Relaxed point defects in Cs2CdMg2S4 (Ibam)

Each is one defect in a periodic cell, named by the atoms that it adds and removes. Nearby atoms may have rearranged, and its site needn't be the most stable one. Unless it was free, the lattice is the bulk crystal's, which may come from another functional.

Ag in place of one Cd atom (AgCd5Cs12Mg12S24, charge +1), relaxed in r2SCAN+rVV10:
54
Lattice="0 11.7192 0 9.1275 5.8596 -7.0816 -9.1275 5.8596 -7.0816" pbc="T T T"
S -1.819 13.33 -12.138
S 1.383 15.839 -12.028
S -1.219 19.341 -11.965
S 1.536 10.901 -11.31
Mg 3.063 14.564 -10.86
Mg -0.073 14.268 -10.827
Cd -3.102 11.72 -10.617
Mg -3.05 14.892 -10.627
Cd 0.117 17.579 -10.624
Mg -3.052 20.267 -10.611
Mg 3.062 8.876 -10.383
Mg -0.074 9.171 -10.419
S 1.533 12.534 -9.939
S -1.213 15.815 -9.276
S 4.51 15.771 -9.313
S -4.41 13.378 -9.186
S -4.739 19.216 -9.241
S 1.38 19.32 -9.217
S -1.817 10.109 -9.102
S 4.588 10.061 -8.941
Cs -7.687 7.195 -7.161
Cs -4.404 16.25 -7.155
Cs -1.524 7.226 -7.093
Cs 4.445 7.174 -7.057
Cs -4.685 10.41 -7.098
Cs 7.594 10.352 -7.065
Cs -7.54 13.047 -7.077
Cs 7.577 16.24 -7.125
Cs 1.591 16.254 -7.083
Cs 1.436 10.386 -6.998
Cs -1.545 13.061 -7.035
Cs 4.723 13.053 -7.007
S -4.537 7.521 -5.221
S 4.719 4.204 -4.97
S 1.677 13.365 -5.01
S -1.394 4.205 -4.943
S 1.329 7.532 -4.92
S 4.392 10.086 -4.918
S -1.697 10.191 -4.893
S -4.618 13.53 -4.848
Mg 3.027 3.179 -3.565
Mg -3.024 8.573 -3.607
Mg -0.024 14.351 -3.573
Mg -3.026 3.151 -3.473
Ag -4.517 5.86 -3.542
Cd -0.038 5.861 -3.535
Mg 3.029 8.543 -3.513
Mg -0.022 9.091 -3.499
Cd -3.278 11.721 -3.54
Cd 3.003 11.721 -3.541
S 1.33 4.19 -2.154
S -1.704 13.253 -2.181
S -1.398 7.518 -2.132
S 1.68 10.076 -2.065

Ag in place of one Cd atom (AgCd15Cs32Mg32S64, charge -1), relaxed in r2SCAN+rVV10:
144
Lattice="-12.17 11.7192 0 12.17 11.7192 0 0 11.7192 -14.1632" pbc="T T T"
Cs 1.603 18.912 -14.158
Cs -1.452 22.084 -14.157
Cs 7.536 24.793 -14.157
Cs 4.482 27.965 -14.159
Cs -1.582 16.222 -14.149
Cs 4.477 16.204 -14.134
Cs -4.504 18.935 -14.148
Cs -7.58 22.118 -14.059
Cs 10.759 22.096 -14.148
Cs -10.676 24.758 -14.061
Cs -4.675 24.78 -14.149
Cs 1.606 30.67 -14.135
S -10.533 21.78 -12.084
S -7.725 25.093 -12.08
S -1.695 13.378 -12.018
S -4.738 15.937 -12.028
S 1.364 15.924 -12.01
S -7.45 19.231 -12.011
S -1.349 19.219 -12.028
S 4.72 19.23 -12.039
S -4.392 21.779 -12.018
S 1.681 21.794 -12.034
S 7.76 21.797 -12.038
S -1.676 25.08 -12.037
S 4.404 25.081 -12.034
S 1.363 27.647 -12.04
S -4.692 27.682 -12.045
S -1.395 30.914 -12.044
Mg 0.002 9.05 -10.667
Mg -6.088 26.107 -10.668
Cd -3.038 11.719 -10.622
Ag 3.032 11.716 -10.618
Mg 0.002 14.388 -10.579
Mg 3.042 14.773 -10.622
Mg -3.05 14.914 -10.615
Cd -6.098 17.592 -10.615
Cd 0.014 17.565 -10.616
Cd 6.072 17.565 -10.631
Mg -3.036 20.243 -10.615
Mg 9.12 20.244 -10.631
Mg 3.043 20.252 -10.622
Mg -9.127 20.383 -10.623
Mg -6.087 20.768 -10.577
Mg 0.002 20.761 -10.618
Mg 6.082 20.762 -10.629
Cd -3.048 23.438 -10.623
Cd 3.042 23.438 -10.622
Mg 0.002 26.115 -10.628
Mg 6.082 26.114 -10.617
Mg -3.036 26.634 -10.631
Mg 3.043 26.626 -10.624
Cd 0.013 29.312 -10.63
S -1.694 10.06 -9.227
S -4.409 13.361 -9.208
S 1.637 13.377 -9.163
S -7.449 15.928 -9.206
S 4.721 15.925 -9.235
S -1.394 15.964 -9.202
S -10.805 19.232 -9.235
S -4.69 19.193 -9.201
S 1.364 19.229 -9.206
S 7.434 19.219 -9.218
S -7.723 21.78 -9.163
S -1.675 21.796 -9.208
S 4.405 21.795 -9.211
S -4.391 25.097 -9.228
S 1.681 25.083 -9.212
S -1.349 27.657 -9.218
Cs 1.494 10.397 -7.184
Cs 4.59 13.039 -7.186
Cs -4.634 10.364 -7.088
Cs -1.411 13.062 -7.097
Cs -10.567 16.246 -7.087
Cs -4.489 16.23 -7.077
Cs 1.607 16.206 -7.11
Cs 7.666 16.222 -7.098
Cs -1.596 18.927 -7.077
Cs 4.482 18.911 -7.087
Cs 10.587 18.934 -7.097
Cs -7.693 18.951 -7.11
Cs -4.674 22.096 -7.097
Cs 1.443 22.09 -7.074
Cs -1.452 24.793 -7.088
Cs 4.641 24.786 -7.073
S 1.361 7.511 -4.961
S -1.688 10.072 -4.959
S -4.403 13.361 -4.952
S 7.771 13.365 -4.959
S -7.448 15.934 -4.952
S -1.361 15.932 -4.951
S 4.723 15.926 -4.962
S 1.363 19.222 -4.952
S -1.683 21.796 -4.952
S 4.404 21.791 -4.952
S 1.68 25.085 -4.952
S 4.405 10.078 -4.946
S 1.678 13.36 -4.946
S 10.814 15.934 -4.949
S -4.724 19.224 -4.95
S 7.441 19.223 -4.949
Mg 0.001 9.051 -3.554
Mg 6.083 14.388 -3.553
Cd 0.014 5.859 -3.541
Mg -3.043 8.532 -3.54
Mg 3.043 8.536 -3.547
Mg -6.087 9.05 -3.529
Mg 6.084 9.046 -3.54
Cd -9.127 11.719 -3.536
Cd -3.042 11.716 -3.541
Cd 3.043 11.719 -3.547
Cd 9.128 11.722 -3.541
Mg -6.086 14.392 -3.542
Mg 0.001 14.393 -3.539
Mg -9.126 14.901 -3.535
Mg -3.042 14.902 -3.541
Mg 3.042 14.902 -3.548
Mg 9.127 14.905 -3.542
Cd -6.089 17.578 -3.54
Cd 0.002 17.578 -3.541
Cd 6.07 17.578 -3.541
Mg -3.043 20.254 -3.541
Mg 3.041 20.254 -3.534
Mg 0.002 20.765 -3.543
Mg 0.001 26.107 -3.529
S 1.362 4.207 -2.121
S -1.356 7.505 -2.134
S 4.723 7.504 -2.13
S -4.398 10.073 -2.124
S 1.68 10.072 -2.131
S 7.767 10.078 -2.13
S -7.764 13.359 -2.135
S -1.682 13.361 -2.13
S 4.405 13.366 -2.13
S 10.483 13.365 -2.123
S -4.724 15.932 -2.132
S 1.364 15.935 -2.13
S 7.442 15.934 -2.134
S -1.36 19.226 -2.132
S 4.724 19.231 -2.121
S 1.679 21.798 -2.136
Cs 4.642 10.372 -0.008
Cs 1.443 13.066 -0.008
Cs -1.596 16.23 -0.006
Cs -4.489 18.928 -0.005
